Relaxed structures: R-3m PtCoO2(11-20) on R-3m NaScO2(10-14)

3 cells of PtCoO2(11-20) on 4 of NaScO2(10-14), with [2-201] along [20-2-1]; the film is strained by −1.4% and −4.7% in the plane and +2.7% along its normal. The learned potential PET-MAD placed the film on the substrate, for up to three pairs of terminations. DFT then relaxed up to 6 Å on each side of the interface, with the rest of the substrate held and the rest of the film rigid, and the same atoms of each slab alone.

The interface (27 Co, 32 Na, 118 O, 27 Pt and 32 Sc atoms), relaxed in r2SCAN+rVV10:
236
Lattice="0 6.4756 0 -12.62 0 0 0 0 43.2" pbc="T T F"
Na -11.042 2.211 6.87
Na -7.887 2.211 6.87
Na -4.732 2.211 6.87
Na -1.577 2.211 6.87
O -9.467 4.053 6.906
O -6.312 4.053 6.906
O -3.157 4.053 6.906
O -0.002 4.053 6.906
O -12.619 0.351 7.128
O -9.464 0.351 7.128
O -6.309 0.351 7.128
O -3.154 0.351 7.128
Sc -11.044 5.35 7.1
Sc -7.889 5.35 7.1
Sc -4.734 5.35 7.1
Sc -1.579 5.35 7.1
O -11.043 5.541 9.125
O -7.888 5.541 9.125
O -4.733 5.541 9.125
O -1.578 5.541 9.125
Sc -9.466 0.523 9.219
Sc -6.311 0.523 9.219
Sc -3.156 0.523 9.219
Sc -0.001 0.523 9.219
Na -9.466 3.714 9.257
Na -6.311 3.714 9.257
Na -3.156 3.714 9.257
Na -0.001 3.714 9.257
O -11.042 1.916 9.377
O -7.887 1.916 9.377
O -4.732 1.916 9.377
O -1.577 1.916 9.377
O -9.465 0.598 11.362
O -6.31 0.598 11.362
O -3.155 0.598 11.362
O 0 0.598 11.362
Sc -11.043 2.028 11.49
Sc -7.888 2.028 11.49
Sc -4.732 2.028 11.49
Sc -1.577 2.028 11.49
Na -11.043 5.265 11.49
Na -7.888 5.265 11.49
Na -4.732 5.265 11.49
Na -1.577 5.265 11.49
O -9.465 3.458 11.619
O -6.31 3.458 11.619
O -3.155 3.458 11.619
O 0 3.458 11.619
O -11.043 2.135 13.621
O -7.888 2.135 13.621
O -4.732 2.135 13.621
O -1.577 2.135 13.621
Na -9.465 0.327 13.749
Na -6.31 0.327 13.749
Na -3.155 0.327 13.749
Na 0 0.327 13.749
Sc -9.465 3.565 13.749
Sc -6.31 3.565 13.749
Sc -3.155 3.565 13.749
Sc 0 3.565 13.749
O -11.043 4.995 13.878
O -7.888 4.995 13.878
O -4.732 4.995 13.878
O -1.577 4.995 13.878
O -9.465 3.672 15.88
O -6.31 3.672 15.88
O -3.155 3.672 15.88
O 0 3.672 15.88
Na -11.043 1.864 16.008
Na -7.888 1.864 16.008
Na -4.732 1.864 16.008
Na -1.577 1.864 16.008
Sc -11.043 5.102 16.008
Sc -7.888 5.102 16.008
Sc -4.732 5.102 16.008
Sc -1.577 5.102 16.008
O -9.465 0.056 16.137
O -6.31 0.056 16.137
O -3.155 0.056 16.137
O 0 0.056 16.137
O -11.043 5.209 18.138
O -7.888 5.209 18.138
O -4.732 5.209 18.138
O -1.577 5.209 18.138
Sc -6.301 0.167 18.242
Na -9.48 3.405 18.229
Na -6.286 3.391 18.228
Sc -3.146 0.143 18.288
Sc -9.469 0.166 18.257
Sc -0.011 0.156 18.306
O -7.896 1.587 18.329
Na -3.127 3.374 18.313
Na -0.033 3.379 18.311
O -11.07 1.596 18.444
O -4.703 1.577 18.38
O -1.572 1.556 18.52
O -6.326 0.28 20.329
O -3.184 0.167 20.403
O -9.466 0.316 20.363
Sc -7.89 1.752 20.435
Na -7.836 4.965 20.37
O -12.579 0.236 20.462
Sc -4.739 1.646 20.506
Sc -11.01 1.725 20.546
O -9.488 3.182 20.541
Na -4.74 4.88 20.52
Na -11.058 4.959 20.491
O -6.264 3.108 20.557
Sc -1.587 1.524 20.714
Na -1.577 4.831 20.693
O -3.128 3.005 20.832
O -0.02 2.993 20.886
O -7.946 1.912 22.478
O -4.849 1.694 22.564
Sc -9.32 3.564 22.635
O -7.712 4.764 22.556
Na -9.278 0.137 22.688
Na -6.413 0.056 22.681
Sc -6.393 3.204 22.682
O -10.793 2.019 22.848
O -11.033 4.739 22.771
O -1.802 1.302 22.892
Sc -3.26 2.961 22.927
Na -3.458 6.204 22.929
Na -12.311 0.064 23.036
Sc -12.427 3.291 22.953
O -1.608 4.242 22.951
O -4.791 4.386 23.194
Co -1.642 0.718 24.829
O -9.156 3.961 24.788
O -0.569 2.225 24.91
Co -10.136 2.332 24.85
O -6.784 3.24 24.859
Co -5.785 4.806 24.852
O -2.616 5.589 24.898
O -4.863 6.394 24.896
O -11.116 0.839 25.043
Pt -5.839 1.549 25.092
Pt -1.641 3.92 25.066
Pt -10.09 5.67 25.121
Co -7.979 3.661 26.218
O -0.58 0.036 26.318
Pt -7.98 0.433 26.288
O -2.748 1.036 26.334
Co -12.177 1.556 26.348
O -8.983 2.099 26.318
Pt -3.744 2.694 26.323
O -11.174 3.093 26.324
O -4.721 4.376 26.301
O -6.97 5.235 26.254
Co -3.743 5.953 26.288
Pt -12.179 4.802 26.397
O -6.873 3.253 27.745
O -9.072 4.174 27.746
Co -5.872 4.809 27.74
Co -1.664 0.52 27.772
O -11.072 1.064 27.809
Pt -5.884 1.572 27.812
O -0.673 2.078 27.788
Co -10.071 2.622 27.766
Pt -1.67 3.758 27.781
O -2.656 5.446 27.77
Pt -10.059 5.861 27.835
O -4.883 6.371 27.776
O -0.56 0.017 29.215
Pt -7.969 0.484 29.216
O -2.774 0.983 29.218
Co -12.183 1.575 29.219
O -8.966 2.164 29.216
Pt -3.767 2.666 29.213
O -11.184 3.128 29.21
Co -7.973 3.723 29.192
O -4.766 4.342 29.201
Pt -12.19 4.806 29.228
O -6.977 5.279 29.195
Co -3.771 5.898 29.205
Co -1.665 0.494 30.653
O -11.078 1.09 30.654
Pt -5.873 1.574 30.654
O -0.667 2.058 30.653
Co -10.079 2.652 30.653
O -6.871 3.248 30.654
Pt -1.666 3.733 30.654
O -9.08 4.217 30.653
Co -5.872 4.811 30.653
O -2.665 5.407 30.654
Pt -10.079 5.891 30.654
O -4.873 6.375 30.653
O -0.56 0.016 32.087
Pt -7.977 0.494 32.062
O -2.771 0.973 32.086
Co -12.182 1.572 32.092
O -8.974 2.175 32.087
Pt -3.77 2.652 32.062
O -11.184 3.131 32.086
Co -7.976 3.731 32.092
O -4.767 4.333 32.087
Pt -12.184 4.811 32.062
O -6.978 5.29 32.086
Co -3.769 5.889 32.092
Co -1.666 0.493 33.523
O -11.078 1.097 33.52
Pt -5.875 1.573 33.47
O -0.669 2.05 33.519
Co -10.079 2.651 33.523
O -6.871 3.255 33.52
Pt -1.668 3.732 33.47
O -9.082 4.209 33.519
Co -5.873 4.81 33.523
O -2.664 5.414 33.52
Pt -10.081 5.89 33.47
O -4.875 6.367 33.519
O -0.538 0.015 34.965
Pt -7.975 0.495 34.959
O -2.794 0.973 34.963
Co -12.183 1.572 35.016
O -8.951 2.174 34.965
Pt -3.769 2.653 34.959
O -11.207 3.132 34.963
Co -7.976 3.731 35.016
O -4.744 4.332 34.965
Pt -12.182 4.812 34.959
O -7.001 5.29 34.963
Co -3.77 5.889 35.016
Pt -5.869 1.574 36.226
Pt -1.663 3.732 36.226
Pt -10.076 5.891 36.226
Co -1.666 0.496 36.368
O -11.025 1.094 36.388
O -0.718 2.051 36.391
Co -10.079 2.655 36.368
O -6.818 3.253 36.388
O -9.131 4.21 36.391
Co -5.873 4.813 36.368
O -2.611 5.411 36.388
O -4.924 6.369 36.391

The strained slab of R-3m PtCoO2(11-20) alone (27 Co, 54 O and 27 Pt atoms), relaxed in r2SCAN+rVV10:
108
Lattice="0 6.4756 0 -12.62 0 0 0 0 25.6" pbc="T T F"
O -11.024 1.107 7.036
O -0.712 2.054 7.036
O -6.818 3.266 7.036
O -9.125 4.212 7.036
O -2.611 5.424 7.036
O -4.918 6.371 7.036
Co -1.661 0.501 7.097
Co -10.075 2.66 7.097
Co -5.868 4.818 7.097
Pt -5.868 1.58 7.212
Pt -1.661 3.739 7.212
Pt -10.075 5.897 7.212
Co -12.178 1.58 8.414
Co -7.971 3.739 8.414
Co -3.765 5.897 8.414
O -0.537 0.026 8.471
Pt -7.971 0.501 8.461
O -2.786 0.976 8.471
O -8.95 2.185 8.471
Pt -3.765 2.66 8.461
O -11.199 3.135 8.471
O -4.743 4.343 8.471
Pt -12.178 4.818 8.461
O -6.993 5.293 8.471
Co -1.661 0.501 9.917
O -11.069 1.103 9.922
O -0.667 2.058 9.922
Co -10.075 2.66 9.917
O -6.862 3.262 9.922
O -9.08 4.216 9.922
Co -5.868 4.818 9.917
O -2.655 5.42 9.922
O -4.874 6.375 9.922
Pt -5.868 1.58 9.969
Pt -1.661 3.739 9.969
Pt -10.075 5.897 9.969
O -0.553 0.023 11.358
Pt -7.971 0.501 11.364
O -2.769 0.979 11.358
Co -12.178 1.58 11.352
O -8.967 2.182 11.358
Pt -3.765 2.66 11.364
O -11.182 3.137 11.358
Co -7.971 3.739 11.352
O -4.76 4.34 11.358
Pt -12.178 4.818 11.364
O -6.976 5.296 11.358
Co -3.765 5.897 11.352
Co -1.661 0.501 12.802
O -11.074 1.097 12.803
Pt -5.869 1.581 12.803
O -0.662 2.065 12.802
Co -10.075 2.659 12.802
O -6.867 3.255 12.803
Pt -1.662 3.739 12.803
O -9.076 4.224 12.802
Co -5.868 4.818 12.802
O -2.661 5.414 12.803
Pt -10.075 5.898 12.803
O -4.869 6.382 12.802
O -0.556 0.023 14.236
Pt -7.973 0.501 14.211
O -2.767 0.98 14.235
Co -12.178 1.579 14.241
O -8.97 2.182 14.236
Pt -3.766 2.659 14.211
O -11.18 3.138 14.235
Co -7.972 3.738 14.241
O -4.763 4.34 14.236
Pt -12.179 4.818 14.211
O -6.973 5.297 14.235
Co -3.765 5.896 14.241
Pt -5.87 1.58 15.619
Pt -1.664 3.739 15.619
Pt -10.077 5.897 15.619
Co -1.662 0.5 15.672
O -11.073 1.104 15.669
O -0.665 2.057 15.668
Co -10.075 2.658 15.672
O -6.867 3.262 15.669
O -9.078 4.216 15.668
Co -5.869 4.817 15.672
O -2.66 5.421 15.669
O -4.871 6.374 15.668
O -0.533 0.022 17.114
Pt -7.971 0.501 17.108
O -2.79 0.98 17.112
O -8.947 2.181 17.114
Pt -3.764 2.66 17.108
O -11.203 3.139 17.112
O -4.74 4.339 17.114
Pt -12.178 4.819 17.108
O -6.996 5.297 17.112
Co -12.179 1.579 17.165
Co -7.972 3.738 17.165
Co -3.765 5.896 17.165
Pt -5.865 1.581 18.375
Pt -1.659 3.739 18.375
Pt -10.072 5.898 18.375
Co -1.662 0.503 18.517
O -11.021 1.101 18.537
O -0.714 2.058 18.54
Co -10.075 2.662 18.517
O -6.814 3.26 18.537
O -9.127 4.217 18.54
Co -5.869 4.82 18.517
O -2.607 5.418 18.537
O -4.92 6.375 18.54
